Relaxed point defects in SrCaO4 (C2)

Each is one defect in a periodic cell, named by the atoms that it adds and removes. Nearby atoms may have rearranged, and its site needn't be the most stable one. Unless it was free, the lattice is the bulk crystal's, which may come from another functional.

One interstitial O atom (Ca9O37Sr9, charge +1, atomic moments summing to 0.9 μB), loosely relaxed in r2SCAN:
55
Lattice="6.9422 -1.865 -6.3589 -7.0697 1.865 -6.3605 -3.503 9.3248 -0.0004" pbc="T T T"
Sr -3.613 9.259 -12.703
O -2.383 3.756 -11.656
O -2.269 7.345 -11.552
O 0.405 1.094 -10.483
O -3.03 3.041 -10.509
O -3.214 6.794 -10.537
Ca -1.799 5.069 -9.839
Ca -5.403 6.79 -9.583
Ca -1.847 1.095 -9.544
Ca 1.674 2.98 -9.522
Ca -1.847 8.623 -9.534
O -0.578 2.946 -8.657
O -0.573 6.827 -8.656
O -4.085 1.084 -8.561
O 2.916 1.118 -8.58
O -4.289 4.852 -8.565
O -4.111 8.554 -8.585
O -1.933 4.569 -7.657
O -4.8 1.824 -7.466
O 2.144 1.818 -7.505
O -4.855 5.567 -7.499
O 2.111 5.58 -7.494
O -1.327 7.483 -7.544
O -4.782 9.313 -7.48
O -1.237 3.363 -7.449
Sr 3.501 -0.016 -6.384
Sr 3.395 3.719 -6.412
Sr -0.106 5.64 -6.364
Sr -3.517 7.416 -6.367
Sr -7.015 9.302 -6.36
Sr -7.103 5.571 -6.35
Sr 0.075 1.659 -6.198
Sr -3.629 3.641 -6.17
O 1.377 -0.172 -5.181
O -2.185 1.846 -5.222
O -5.846 3.723 -5.204
O 1.111 3.729 -5.23
O -5.748 7.414 -5.241
O 1.219 7.432 -5.213
O -2.367 5.551 -5.105
O -2.994 1.158 -4.161
O -6.499 6.705 -4.158
O -3.05 8.599 -4.152
O 0.606 2.925 -4.087
O 0.446 6.728 -4.139
O -3.031 4.791 -3.999
Ca 1.781 1.007 -3.151
Ca -1.808 6.715 -3.157
Ca -5.289 8.591 -3.18
Ca -1.732 2.954 -3.143
O -0.487 1.077 -2.221
O -0.506 4.849 -2.209
O -4.068 6.73 -2.21
O -1.227 1.802 -1.138
O -1.27 5.571 -1.143

One interstitial O atom (Ca9O37Sr9, charge -1, atomic moments summing to 0.9 μB), relaxed in r2SCAN:
55
Lattice="6.9422 -1.865 -6.3589 -7.0697 1.865 -6.3605 -3.503 9.3248 -0.0004" pbc="T T T"
O -2.371 3.746 -11.57
O -2.178 7.369 -11.513
O 0.421 1.112 -10.504
O -3.07 3.002 -10.466
O -2.871 6.617 -10.423
Ca 1.656 2.984 -9.572
Ca -5.344 6.736 -9.591
Ca -1.839 1.115 -9.535
Ca -1.776 4.819 -9.519
Ca -1.829 8.548 -9.539
O -4.132 1.14 -8.566
O 2.872 1.138 -8.612
O -0.592 2.951 -8.568
O -4.111 4.86 -8.592
O -4.083 8.588 -8.574
O -0.527 6.714 -8.535
O 2.227 5.494 -7.707
O -4.853 1.882 -7.476
O 2.174 1.921 -7.532
O -1.286 3.722 -7.478
O -4.844 5.587 -7.498
O -1.303 7.447 -7.484
O -4.847 9.285 -7.492
Sr 3.396 0.087 -6.378
Sr -0.087 1.827 -6.363
Sr -3.561 3.729 -6.387
Sr -7.096 5.591 -6.395
Sr -3.532 7.422 -6.378
Sr 3.447 7.433 -6.358
Sr -7.062 9.306 -6.393
Sr 3.393 3.849 -6.299
Sr 0.061 5.59 -6.303
O -2.257 5.557 -5.258
O -5.793 7.431 -5.261
O 1.209 0.012 -5.249
O -2.316 1.857 -5.249
O -5.809 3.734 -5.234
O 2.232 5.85 -5.167
O 0.98 7.626 -5.155
O 1.244 3.464 -5.123
O -2.996 4.793 -4.195
O -6.528 6.701 -4.177
O -3.028 8.588 -4.181
O -3.014 1.113 -4.149
O 0.39 2.86 -4.065
O 0.263 6.952 -4.065
Ca 1.718 1.118 -3.184
Ca -1.803 2.959 -3.183
Ca -1.832 6.696 -3.195
Ca -5.288 8.571 -3.226
O -4.03 6.671 -2.482
O -0.586 1.092 -2.214
O -0.578 4.841 -2.23
O -1.313 1.832 -1.13
O -1.315 5.587 -1.147

One interstitial O atom (Ca9O37Sr9, charge -3, atomic moments summing to 0.9 μB), loosely relaxed in r2SCAN:
55
Lattice="6.9422 -1.865 -6.3589 -7.0697 1.865 -6.3605 -3.503 9.3248 -0.0004" pbc="T T T"
O -2.306 3.723 -11.546
O -2.16 7.341 -11.484
O 0.484 1.12 -10.523
O -3.072 3.07 -10.428
O -2.776 6.555 -10.391
Ca -5.172 6.859 -9.708
Ca 1.658 2.988 -9.581
Ca -1.733 4.802 -9.497
Ca -1.765 8.534 -9.53
Ca -1.782 1.025 -9.382
O -3.873 8.54 -8.801
O -4.195 1.148 -8.55
O 2.893 1.177 -8.583
O -0.569 2.97 -8.552
O -4.12 4.86 -8.616
O -0.464 6.703 -8.512
O 2.305 5.363 -7.825
O -4.923 1.909 -7.464
O 2.148 1.934 -7.52
O -1.277 3.744 -7.471
O -4.842 5.618 -7.532
O -1.225 7.478 -7.476
O -4.977 9.459 -7.237
Sr -3.58 7.563 -6.523
Sr -3.577 3.776 -6.421
Sr -7.08 5.602 -6.435
Sr -7.104 9.354 -6.388
Sr 3.418 0.124 -6.349
Sr -0.124 1.839 -6.322
Sr 0.092 5.626 -6.26
Sr 3.323 7.359 -6.253
Sr 3.372 3.802 -6.239
O 2.22 5.588 -5.418
O 1.258 0.03 -5.271
O -5.808 3.779 -5.272
O -2.295 5.622 -5.312
O -5.833 7.438 -5.285
O -2.456 1.968 -5.209
O 0.85 7.777 -5.019
O 1.032 3.521 -4.931
O -2.959 4.789 -4.245
O -6.541 6.678 -4.204
O -3.01 8.599 -4.231
O -2.985 1.098 -4.114
O 0.255 2.607 -4.015
O 0.376 6.838 -3.973
Ca -5.269 8.54 -3.258
Ca 1.705 1.1 -3.169
Ca -1.825 2.955 -3.159
Ca -1.803 6.694 -3.237
O -4.025 6.671 -2.726
O -0.595 4.829 -2.253
O -0.636 1.004 -2.141
O -1.337 5.587 -1.177
O -1.315 1.839 -1.098

Sr in place of one O atom (Ca9O35Sr10, charge +2), loosely relaxed in r2SCAN:
54
Lattice="6.9422 -1.865 -6.3589 -7.0697 1.865 -6.3605 -3.503 9.3248 -0.0004" pbc="T T T"
O -2.395 3.673 -11.559
O -2.411 7.553 -11.553
O -3.246 3.043 -10.506
O -3.017 6.656 -10.506
Ca -1.392 7.978 -9.566
Ca -1.951 4.755 -9.504
Ca -5.339 6.678 -9.521
Sr 0.58 1.046 -9.355
Ca -2.351 1.239 -9.429
O -0.62 2.972 -8.719
O 2.838 0.858 -8.644
O -4.134 4.84 -8.555
O -4.019 8.419 -8.646
O -7.795 10.387 -8.471
O -0.474 6.43 -8.397
O 2.17 1.879 -7.754
O -4.668 9.399 -7.697
O -1.396 3.535 -7.56
O -4.837 5.629 -7.493
O -4.877 1.858 -7.383
O 2.171 5.642 -7.447
O -1.23 7.277 -7.404
Sr 3.466 3.726 -6.382
Sr -7.095 5.543 -6.406
Sr -3.489 7.431 -6.389
Sr 3.415 -0.025 -6.35
Sr -3.734 3.759 -6.263
Sr -7.016 9.201 -6.334
Sr -0.073 1.883 -6.24
Sr -0.022 5.481 -6.21
O -2.327 1.882 -5.26
O 1.211 0.023 -5.239
O 1.305 3.634 -5.191
O -2.286 5.535 -5.184
O -5.58 7.298 -5.166
O 1.289 7.51 -5.065
O -5.96 3.849 -5.043
O -6.784 7.25 -4.283
O -2.873 1.042 -4.172
O -2.984 8.586 -4.155
O 0.449 3.018 -4.123
O -3.092 4.918 -4.084
O 0.486 6.725 -4.064
Ca -5.271 5.569 -3.533
Ca -1.842 3.046 -3.184
Ca -1.792 6.694 -3.156
Ca 1.662 1.166 -3.145
Ca -5.128 8.711 -3.113
O -0.498 1.233 -2.207
O -0.553 4.84 -2.239
O -3.967 6.876 -2.176
O -1.381 1.85 -1.178
O -1.278 5.56 -1.141
Sr -0.013 0.083 -0.019

Sr in place of one O atom (Ca9O35Sr10, charge -2), loosely relaxed in r2SCAN:
54
Lattice="6.9422 -1.865 -6.3589 -7.0697 1.865 -6.3605 -3.503 9.3248 -0.0004" pbc="T T T"
O -2.295 3.962 -11.863
O -2.344 7.385 -11.543
O 0.273 2.056 -11.265
O 0.768 0.876 -10.517
O -3.142 6.764 -10.456
O -3.166 2.344 -10.231
Ca -1.515 0.71 -9.965
Ca -1.773 4.884 -9.895
Ca -5.278 6.549 -9.537
Ca -1.653 8.466 -9.453
O -3.723 1.174 -9.432
Ca 1.453 3.158 -9.325
O 2.936 1.127 -8.578
O -3.873 4.723 -8.469
O -0.765 6.53 -8.47
O -4.189 8.522 -8.478
O -0.476 3.474 -8.368
Sr -2.575 2.631 -7.888
O -4.87 9.522 -7.564
O 2.169 1.852 -7.515
O -4.781 5.42 -7.485
O 2.038 5.59 -7.477
O -1.32 7.408 -7.386
O -4.843 2.091 -7.118
Sr 3.509 3.749 -6.484
Sr -7.166 5.717 -6.509
Sr -0.319 5.196 -6.42
Sr 3.562 0.079 -6.307
Sr -3.574 7.473 -6.343
Sr 0.111 1.793 -6.242
Sr -7.09 9.476 -6.159
O -1.858 3.007 -5.721
Sr -4.18 3.773 -5.584
O 1.174 7.232 -5.458
O -5.763 7.508 -5.33
O 1.288 -0.096 -5.192
O 1.333 3.584 -5.165
O -2.54 5.686 -5.114
O 0.641 6.371 -4.354
O -6.499 6.821 -4.234
O -3.04 8.591 -4.108
O -3.081 1.036 -4.016
O 0.666 2.835 -4.04
O -3.065 5.024 -3.869
Ca -1.804 2.876 -3.411
Ca -1.597 6.798 -3.345
Ca -5.434 8.63 -3.131
Ca 1.697 0.984 -2.997
O -0.54 1.052 -2.294
O -0.479 4.895 -2.347
O -4.091 6.808 -2.218
O -1.026 5.869 -1.329
O -1.22 1.852 -1.23
Sr -3.503 9.246 -0.127

Sr in place of one O atom (Ca9O35Sr10, charge +1, atomic moments summing to 0.9 μB), loosely relaxed in r2SCAN:
54
Lattice="6.9422 -1.865 -6.3589 -7.0697 1.865 -6.3605 -3.503 9.3248 -0.0004" pbc="T T T"
O -2.396 3.663 -11.559
O -2.43 7.571 -11.523
O -3.274 3.061 -10.519
O -2.981 6.615 -10.484
Ca -1.313 7.872 -9.588
Sr 0.679 0.881 -9.496
Ca -5.336 6.678 -9.535
Ca -2.273 1.303 -9.434
Ca -1.876 4.64 -9.382
O -0.482 2.82 -9.051
O 2.897 0.78 -8.65
O -4.17 4.851 -8.567
O -4.061 8.392 -8.627
O -7.758 10.421 -8.503
O -0.421 6.426 -8.31
O 2.201 1.8 -7.774
O -4.683 9.391 -7.682
O -4.855 5.649 -7.496
O -4.881 1.874 -7.419
O 2.17 5.641 -7.437
O -1.249 7.272 -7.381
O -1.517 3.756 -7.268
Sr -0.099 1.982 -6.404
Sr 3.472 3.718 -6.362
Sr -7.113 5.543 -6.383
Sr -3.512 7.456 -6.369
Sr 3.394 -0.043 -6.329
Sr -7.009 9.241 -6.35
Sr -3.734 3.789 -6.233
Sr -0.071 5.46 -6.13
O 1.133 0.082 -5.259
O -2.321 1.886 -5.273
O 1.347 3.621 -5.2
O -5.619 7.308 -5.151
O -5.952 3.817 -5.147
O -2.367 5.607 -5.095
O 1.317 7.513 -5.047
O -6.812 7.357 -4.271
O -2.831 1.016 -4.19
O 0.412 3.065 -4.18
O -2.968 8.598 -4.148
O -3.122 4.907 -4.006
O 0.492 6.762 -4.041
Ca -5.378 5.524 -3.507
Ca 1.646 1.197 -3.193
Ca -1.837 3.036 -3.217
Ca -1.801 6.712 -3.129
Ca -5.097 8.696 -3.117
O -0.5 1.242 -2.21
O -0.556 4.844 -2.23
O -4.004 6.839 -2.175
O -1.379 1.855 -1.179
O -1.26 5.579 -1.129
Sr -0.009 0.076 -0.026

Ca in place of one O atom (Ca10O35Sr9, charge +2), relaxed in r2SCAN:
54
Lattice="6.9422 -1.865 -6.3589 -7.0697 1.865 -6.3605 -3.503 9.3248 -0.0004" pbc="T T T"
Sr -0.151 0.052 -12.679
O -2.4 3.662 -11.566
O -2.393 7.484 -11.6
O -3.251 3.041 -10.509
O -3.018 6.625 -10.532
Ca -1.485 8.05 -9.587
Ca -2.298 1.229 -9.487
Ca -1.942 4.752 -9.513
Ca -5.317 6.683 -9.524
Ca 0.606 1.143 -9.235
O -0.598 2.972 -8.753
O -3.919 8.51 -8.774
O 2.781 0.878 -8.664
O -4.129 4.836 -8.526
O -7.74 10.392 -8.47
O -0.5 6.472 -8.447
O 2.14 1.908 -7.759
O -4.554 9.443 -7.762
O -1.377 3.516 -7.582
O -4.833 5.635 -7.47
O 2.151 5.626 -7.455
O -4.88 1.835 -7.387
O -1.249 7.297 -7.434
Sr 3.391 -0.019 -6.371
Sr 3.453 3.711 -6.39
Sr -7.1 5.511 -6.376
Sr -3.479 7.454 -6.407
Sr -7.021 9.191 -6.328
Sr -0.072 1.896 -6.212
Sr -3.747 3.737 -6.237
Sr -0.041 5.495 -6.241
O -2.327 1.868 -5.251
O 1.211 0.026 -5.23
O 1.284 3.655 -5.182
O -2.3 5.54 -5.19
O -5.561 7.287 -5.174
O 1.208 7.495 -5.113
O -6.014 3.779 -4.903
O -6.764 7.222 -4.305
O -2.897 1.045 -4.159
O 0.462 3.02 -4.099
O -3.084 4.907 -4.083
O 0.48 6.701 -4.064
O -2.984 8.582 -4.15
Ca -5.259 5.564 -3.504
Ca -1.838 3.037 -3.17
Ca 1.67 1.15 -3.132
Ca -1.777 6.692 -3.15
Ca -5.146 8.718 -3.103
O -0.49 1.225 -2.181
O -0.537 4.821 -2.226
O -3.948 6.899 -2.174
O -1.392 1.83 -1.165
O -1.267 5.536 -1.129

Ca in place of one O atom (Ca10O35Sr9, charge +4), loosely relaxed in r2SCAN:
54
Lattice="6.9422 -1.865 -6.3589 -7.0697 1.865 -6.3605 -3.503 9.3248 -0.0004" pbc="T T T"
O -2.346 3.717 -11.569
O -2.279 7.319 -11.558
O 0.496 0.726 -10.821
O 0.351 2.203 -10.741
O -3.16 6.692 -10.542
O -2.938 3.003 -10.413
Ca -1.682 5.036 -9.762
Ca -1.572 1.062 -9.74
Ca -5.379 6.801 -9.683
Ca -1.945 8.472 -9.483
Ca 1.257 3.501 -9.006
O 2.891 1.248 -8.779
O -0.53 6.805 -8.64
O -4.147 8.445 -8.566
O -3.941 1.335 -8.455
O -4.226 4.962 -8.464
O -0.762 3.561 -8.053
O 2.008 5.356 -7.674
O 2.178 1.827 -7.621
O -4.736 9.375 -7.57
Ca -2.866 3.268 -7.542
O -1.266 7.464 -7.53
O -4.787 1.973 -7.378
O -4.641 5.009 -7.098
Sr -0.121 5.505 -6.456
Sr 3.536 -0.019 -6.437
Sr 3.498 3.66 -6.416
Sr -7.035 5.563 -6.354
Sr -3.497 7.349 -6.401
Sr -6.986 9.312 -6.368
Sr 0.051 1.789 -6.325
O -2.5 5.06 -5.83
O -2.262 2.08 -5.448
O 1.353 -0.082 -5.269
O 1.239 3.716 -5.281
O 1.246 7.376 -5.318
O -5.675 7.473 -5.298
Sr -4.251 3.497 -4.936
O -2.254 4.993 -4.435
O -2.967 1.366 -4.321
O 0.647 2.959 -4.165
O 0.454 6.768 -4.237
O -6.506 6.893 -4.23
O -2.901 8.544 -4.194
Ca -5.232 8.661 -3.288
Ca 1.751 1.081 -3.228
Ca -1.538 2.987 -3.204
Ca -1.595 6.871 -3.103
O -0.481 1.08 -2.326
O -3.841 6.856 -2.255
O -0.437 4.879 -2.215
O -1.134 1.809 -1.2
O -1.175 5.583 -1.15
Sr -3.561 9.049 -0.251

Ca in place of one O atom (Ca10O35Sr9, charge -2), loosely relaxed in r2SCAN:
54
Lattice="6.9422 -1.865 -6.3589 -7.0697 1.865 -6.3605 -3.503 9.3248 -0.0004" pbc="T T T"
Sr -0.101 0.054 -12.383
O -2.192 7.061 -11.737
O -2.352 3.514 -11.625
O -2.753 6.221 -10.611
O -3.191 2.905 -10.539
O 0.295 5.089 -10.294
O -3.723 8.712 -10.044
Ca 1.62 3.133 -9.752
Ca -1.53 7.946 -9.843
Ca -5.062 6.856 -9.69
Ca -2.048 1.019 -9.529
Ca -1.726 4.31 -9.38
O -0.358 2.397 -8.998
O 2.821 0.961 -8.756
O -4.18 4.886 -8.657
O -4.193 1.151 -8.563
Ca 0.555 0.515 -8.446
O -0.313 7.203 -8.08
O 2.27 1.829 -7.65
O -4.728 5.837 -7.628
O -1.654 7.612 -7.552
O -4.89 1.879 -7.455
O 2.189 5.623 -7.391
O -4.823 9.371 -7.387
O -1.547 4.05 -7.195
Sr -6.957 9.326 -6.456
Sr 3.391 -0.073 -6.43
Sr -0.403 2.2 -6.371
Sr 3.435 3.589 -6.407
Sr -7.036 5.58 -6.365
Sr -3.715 3.908 -6.324
Sr -0.216 5.614 -6.219
Sr -3.688 7.584 -6.211
O -5.845 3.873 -5.28
O 1.076 0.213 -5.244
O -2.526 2.019 -5.165
O 1.248 3.753 -5.241
O 0.974 7.494 -5.179
O -2.514 5.811 -5.023
O -5.757 7.378 -5.044
O -2.837 0.978 -4.161
O 0.434 3.12 -4.152
O 0.404 6.647 -4.072
O -3.007 8.711 -4.113
O -2.994 4.856 -3.982
Ca 1.661 1.209 -3.166
Ca -1.781 3.009 -3.142
Ca -1.815 6.746 -3.071
Ca -5.167 8.633 -3.027
O -0.514 1.192 -2.164
O -0.507 4.848 -2.247
O -4.055 6.764 -2.157
O -1.287 1.881 -1.088
O -1.244 5.568 -1.145

Ca in place of one O atom (Ca10O35Sr9, charge +1, atomic moments summing to 0.9 μB), loosely relaxed in r2SCAN:
54
Lattice="6.9422 -1.865 -6.3589 -7.0697 1.865 -6.3605 -3.503 9.3248 -0.0004" pbc="T T T"
Sr -0.129 0.042 -12.615
O -2.349 7.401 -11.688
O -2.391 3.617 -11.571
O -2.948 6.504 -10.65
O -3.177 2.953 -10.481
Ca -5.249 6.734 -9.567
Ca -1.538 8.015 -9.637
Ca -1.92 4.717 -9.529
Ca -2.26 1.083 -9.414
Ca 0.584 1.149 -9.129
O -3.77 8.475 -9.112
O -0.568 3.013 -8.651
O 2.792 0.89 -8.637
O -4.113 4.844 -8.556
O -0.492 6.478 -8.464
O -7.791 10.409 -8.494
O 2.146 1.854 -7.664
O -1.375 3.603 -7.527
O -4.827 5.652 -7.513
O -1.262 7.286 -7.454
O -4.78 9.588 -7.505
O -4.866 1.864 -7.379
O 2.176 5.639 -7.43
Sr -3.539 7.588 -6.545
Sr 3.398 -0.058 -6.353
Sr 3.449 3.666 -6.429
Sr -7.089 5.518 -6.386
Sr -3.737 3.777 -6.256
Sr -0.068 5.484 -6.259
Sr -6.963 9.232 -6.347
Sr -0.149 1.908 -6.159
O 1.221 0.048 -5.231
O -2.394 1.965 -5.159
O 1.286 3.664 -5.173
O -2.359 5.615 -5.216
O -5.55 7.237 -5.188
O 1.181 7.448 -5.141
O -6.008 3.771 -4.861
O -6.75 7.205 -4.299
O -3.024 8.618 -4.175
O -2.898 1.042 -4.12
O 0.474 3.039 -4.073
O -3.072 4.924 -4.089
O 0.436 6.669 -4.093
Ca -5.254 5.546 -3.541
Ca -1.804 6.712 -3.17
Ca 1.688 1.153 -3.134
Ca -1.841 3.04 -3.127
Ca -5.157 8.708 -3.087
O -0.484 1.206 -2.156
O -0.531 4.826 -2.24
O -3.981 6.872 -2.174
O -1.362 1.829 -1.123
O -1.254 5.553 -1.142

Ca in place of one O atom (Ca10O35Sr9, charge +3, atomic moments summing to 0.9 μB), loosely relaxed in r2SCAN:
54
Lattice="6.9422 -1.865 -6.3589 -7.0697 1.865 -6.3605 -3.503 9.3248 -0.0004" pbc="T T T"
O -2.368 3.728 -11.557
O -2.28 7.343 -11.566
O 0.517 0.733 -10.828
O 0.37 2.215 -10.739
O -3.148 6.709 -10.526
O -2.944 2.983 -10.383
Ca -1.572 1.036 -9.762
Ca -1.698 5.036 -9.751
Ca -5.374 6.782 -9.674
Ca -1.935 8.49 -9.476
Ca 1.249 3.493 -8.99
O 2.908 1.244 -8.787
O -0.519 6.817 -8.644
O -4.148 8.449 -8.568
O -3.953 1.311 -8.462
O -4.119 4.981 -8.453
O -0.751 3.57 -8.039
O 2.01 5.354 -7.667
O 2.183 1.843 -7.619
Ca -2.852 3.234 -7.561
O -4.751 9.385 -7.569
O -1.287 7.467 -7.532
O -4.793 1.962 -7.388
O -4.669 4.984 -7.132
Sr 3.525 -0.015 -6.445
Sr 3.496 3.666 -6.396
Sr -0.133 5.519 -6.442
Sr -3.499 7.366 -6.401
Sr -6.985 9.285 -6.371
Sr 0.058 1.789 -6.325
Sr -7.052 5.59 -6.345
O -2.543 5.051 -5.868
O -2.269 2.075 -5.461
O 1.344 -0.076 -5.271
O 1.235 3.725 -5.276
O 1.226 7.393 -5.343
O -5.671 7.465 -5.284
Sr -4.245 3.492 -4.935
O -2.252 4.999 -4.479
O -2.954 1.359 -4.323
O 0.632 2.947 -4.152
O 0.472 6.759 -4.227
O -6.508 6.894 -4.207
O -2.895 8.531 -4.178
Ca 1.758 1.082 -3.252
Ca -5.224 8.66 -3.281
Ca -1.531 2.998 -3.195
Ca -1.585 6.847 -3.113
O -0.477 1.084 -2.323
O -3.855 6.849 -2.267
O -0.42 4.873 -2.211
O -1.134 1.82 -1.195
O -1.198 5.582 -1.153
Sr -3.586 9.055 -0.237

Ca in place of one O atom (Ca10O35Sr9, charge -1, atomic moments summing to 0.9 μB), loosely relaxed in r2SCAN:
54
Lattice="6.9422 -1.865 -6.3589 -7.0697 1.865 -6.3605 -3.503 9.3248 -0.0004" pbc="T T T"
Sr -0.125 0.037 -12.423
O -2.227 7.167 -11.775
O -2.339 3.556 -11.616
O -2.794 6.327 -10.655
O -3.197 2.963 -10.541
O -3.821 8.781 -10.072
Ca -1.598 8.068 -9.864
Ca 1.688 3.196 -9.703
Ca -2.131 1.068 -9.554
Ca -5.101 6.875 -9.648
Ca -1.779 4.531 -9.452
O -0.454 2.606 -8.989
O 2.784 1.079 -8.667
Ca 0.485 0.648 -8.558
O -4.112 4.892 -8.624
O -4.21 1.138 -8.546
O -0.56 6.753 -8.375
O -4.724 5.794 -7.587
O -1.565 7.533 -7.573
O 2.143 1.872 -7.545
O -4.872 1.882 -7.431
O 2.174 5.601 -7.413
O -4.758 9.403 -7.36
O -1.486 3.792 -7.297
Sr 3.364 -0.025 -6.408
Sr 3.454 3.616 -6.405
Sr -6.93 9.325 -6.437
Sr -3.704 3.851 -6.297
Sr -0.159 5.541 -6.279
Sr -7.009 5.562 -6.34
Sr -0.305 2.034 -6.156
Sr -3.626 7.558 -6.236
O 1.153 0.133 -5.189
O 1.258 3.738 -5.193
O -5.82 3.823 -5.159
O 0.938 7.496 -5.245
O -2.478 2.017 -5.102
O -2.382 5.708 -5.115
O -5.728 7.422 -5.102
O -2.881 1.025 -4.08
O 0.479 3.105 -4.077
O 0.384 6.66 -4.127
O -3.008 8.671 -4.087
O -2.986 4.889 -4.02
O -6.594 6.876 -4.032
Ca 1.687 1.2 -3.116
Ca -1.777 3.048 -3.089
Ca -1.789 6.729 -3.097
Ca -5.194 8.625 -3.047
O -0.52 1.192 -2.156
O -0.476 4.849 -2.23
O -4.027 6.776 -2.167
O -1.318 1.861 -1.082
O -1.226 5.563 -1.136

O in place of one Sr atom (Ca9O37Sr8, charge +2), loosely relaxed in r2SCAN:
54
Lattice="6.9422 -1.865 -6.3589 -7.0697 1.865 -6.3605 -3.503 9.3248 -0.0004" pbc="T T T"
O -2.409 3.812 -11.588
O -2.041 7.029 -11.279
O -3.061 3.023 -10.512
O 0.595 1.198 -10.409
O -3.133 6.727 -10.387
Ca -1.777 1.124 -9.599
Ca -1.817 4.906 -9.577
Ca -5.379 6.66 -9.499
Ca -1.811 8.581 -9.548
Ca 1.696 3.167 -9.402
O -4.019 1.108 -8.643
O 2.933 1.167 -8.583
O -0.619 3.009 -8.629
O -4.157 4.843 -8.551
O -0.586 6.773 -8.564
O -4.124 8.573 -8.595
O 1.811 5.085 -7.818
O -4.812 1.769 -7.636
O -1.349 3.726 -7.556
O 2.271 1.946 -7.5
O -4.891 5.542 -7.471
O -1.331 7.492 -7.506
O -4.826 9.326 -7.53
Sr -0.041 1.879 -6.418
Sr -3.61 3.657 -6.436
Sr -0.061 5.591 -6.382
Sr -3.558 7.443 -6.376
Sr -7.075 9.333 -6.366
O 6.423 -0.722 -6.333
Sr 3.391 0.067 -6.334
Sr 3.454 3.895 -6.333
Sr -7.09 5.645 -6.295
O 1.193 0.005 -5.253
O -2.27 1.867 -5.282
O -5.868 3.685 -5.157
O 1.195 3.713 -5.194
O -2.296 5.529 -5.247
O -5.779 7.474 -5.239
O 0.796 7.53 -5.064
O -2.989 1.167 -4.179
O -3.117 4.851 -4.227
O -6.48 6.736 -4.153
O -2.992 8.573 -4.17
O 0.464 2.966 -4.139
O 0.468 6.588 -4.048
Ca -1.842 3.076 -3.35
Ca 1.721 1.097 -3.209
Ca -1.801 6.707 -3.188
Ca -5.284 8.578 -3.205
O -0.6 1.173 -2.312
O -3.938 6.835 -2.264
O -0.614 4.768 -2.218
O -1.269 5.588 -1.168
O -1.082 1.658 -1.081

O in place of one Sr atom (Ca9O37Sr8, charge +4), loosely relaxed in r2SCAN:
54
Lattice="6.9422 -1.865 -6.3589 -7.0697 1.865 -6.3605 -3.503 9.3248 -0.0004" pbc="T T T"
O -2.59 7.59 -11.964
O -2.148 3.569 -11.542
O -3.08 6.949 -10.788
O -3.171 3.15 -10.584
O 0.395 1.24 -10.477
Ca -1.824 1.183 -9.608
Ca -1.849 8.671 -9.56
Ca -1.764 4.83 -9.521
Ca -5.365 6.69 -9.543
Ca 1.657 3.041 -9.444
O -4.078 1.132 -8.711
O -4.119 8.597 -8.652
O 2.9 1.149 -8.601
O -0.589 3.03 -8.569
O -4.077 4.896 -8.638
O -0.563 6.696 -8.615
O -4.584 1.951 -7.679
O -1.335 7.408 -7.576
O -4.808 9.322 -7.585
O 2.118 1.771 -7.503
O -1.357 3.717 -7.501
O -4.814 5.576 -7.549
O 2.484 5.77 -6.95
Sr -7.022 9.329 -6.462
Sr 3.458 -0.059 -6.411
Sr -0.089 1.827 -6.362
Sr -3.579 3.739 -6.353
O 3.448 6.594 -6.369
Sr -3.551 7.444 -6.409
Sr 3.485 3.432 -6.273
Sr -6.966 5.446 -6.338
Sr -0.1 5.555 -6.296
O -5.799 7.469 -5.26
O 1.209 -0.048 -5.201
O -2.319 1.836 -5.232
O 1.26 3.657 -5.207
O -2.291 5.606 -5.165
O -5.684 3.619 -5.077
O 0.746 7.508 -5.02
O -3.101 1.124 -4.198
O 0.396 3.06 -4.175
O -3.095 4.97 -4.105
O -6.391 6.706 -4.141
O -3.063 8.614 -4.148
O 0.442 6.582 -4
Ca -1.873 3.072 -3.291
Ca -5.305 8.661 -3.255
Ca 1.673 1.19 -3.204
Ca -1.858 6.773 -3.141
O -0.593 1.18 -2.31
O -0.608 4.762 -2.156
O -4.057 6.98 -1.84
O -1.245 1.854 -1.291
O -1.264 5.582 -1.153

O in place of one Sr atom (Ca9O37Sr8, charge -2), loosely relaxed in r2SCAN:
54
Lattice="6.9422 -1.865 -6.3589 -7.0697 1.865 -6.3605 -3.503 9.3248 -0.0004" pbc="T T T"
O -2.459 8.023 -12.005
O -2.444 3.855 -11.592
O -2.051 6.917 -11.159
O -3.101 3.026 -10.519
O 0.36 1.392 -10.347
O -3.164 6.592 -10.265
Ca -1.947 8.777 -9.677
Ca -1.842 1.099 -9.649
Ca 1.652 3.153 -9.473
Ca -1.86 4.821 -9.496
Ca -5.436 6.71 -9.521
O -7.55 10.341 -8.782
O 2.866 1.211 -8.619
O -0.692 3.011 -8.554
O -0.656 6.81 -8.613
O -4.161 8.571 -8.619
O -4.21 4.86 -8.541
O 1.766 5.113 -7.858
O -4.478 1.958 -7.709
O -1.387 7.581 -7.554
O 2.213 1.976 -7.501
O -1.376 3.792 -7.454
O -4.909 5.642 -7.465
O -4.816 9.385 -7.539
Sr -7.062 9.379 -6.479
Sr 3.461 0.063 -6.405
Sr -0.06 1.941 -6.384
Sr 3.416 3.958 -6.39
Sr -0.066 5.691 -6.416
Sr -3.592 7.499 -6.399
Sr -3.659 3.739 -6.331
Sr -7.125 5.437 -6.317
O 1.193 0.045 -5.277
O -2.281 1.87 -5.253
O -2.31 5.635 -5.295
O -5.853 7.482 -5.271
O 1.187 3.792 -5.249
O 1.043 7.493 -5.205
O -5.71 3.807 -5.051
O -3.073 1.157 -4.192
O 0.484 3.016 -4.165
O -2.95 4.849 -4.184
O -6.565 6.762 -4.166
O -3.031 8.593 -4.206
O 0.412 6.647 -4.131
Ca 1.67 1.091 -3.164
Ca -1.804 2.997 -3.216
Ca -1.798 6.7 -3.218
Ca -5.313 8.651 -3.176
O -0.581 1.202 -2.352
O -3.978 6.82 -2.345
O -0.562 4.83 -2.204
O -1.374 1.854 -1.27
O -1.307 5.566 -1.137
